Relaxed crystal structures

Ta3Nb13 (Amm2), relaxed in r2SCAN:
{"group": "Amm2", "cell": {"a": 6.597, "b": 9.349, "c": 9.351}, "sites": [["Ta", "2a", 0, 0, 0], ["Ta", "4c", 0.2501, 0, 0.2506], ["Nb", "2a", 0, 0, 0.5009], ["Nb", "2b", 0.5, 0, -0.0001], ["Nb", "2b", 0.5, 0, 0.501], ["Nb", "4c", 0.2503, 0, 0.7501], ["Nb", "4d", 0, 0.2495, 0.7504], ["Nb", "4e", 0.5, 0.2495, 0.7504], ["Nb", "8f", 0.2503, 0.2498, 0.5004]]}

HfNb2Mo (Fm-3m), relaxed in r2SCAN:
{"group": "Fm-3m", "cell": {"a": 6.607}, "sites": [["Hf", "4a", 0, 0, 0], ["Mo", "4b", 0.5, 0.5, 0.5], ["Nb", "8c", 0.25, 0.25, 0.25]]}

Nb4As3 (Cmcm), relaxed in r2SCAN:
{"group": "Cmcm", "cell": {"a": 3.545, "b": 14.741, "c": 18.763}, "sites": [["Nb", "4a", 0, 0, 0], ["Nb", "4c", 0, 0.0568, 0.25], ["Nb", "8f", 0, 0.2636, 0.1595], ["Nb", "8f", 0, 0.3283, 0.5263], ["Nb", "8f", 0, 0.4686, 0.1191], ["As", "4c", 0, 0.4166, 0.25], ["As", "4c", 0, 0.6958, 0.25], ["As", "8f", 0, 0.1001, 0.1169], ["As", "8f", 0, 0.1553, 0.5785]]}

Nb5Sb4 (I4/m), relaxed in r2SCAN:
{"group": "I4/m", "cell": {"a": 10.386, "c": 3.581}, "sites": [["Nb", "2a", 0, 0, 0], ["Nb", "8h", 0.3114, 0.3734, 0], ["Sb", "8h", 0.0543, 0.2914, 0]]}
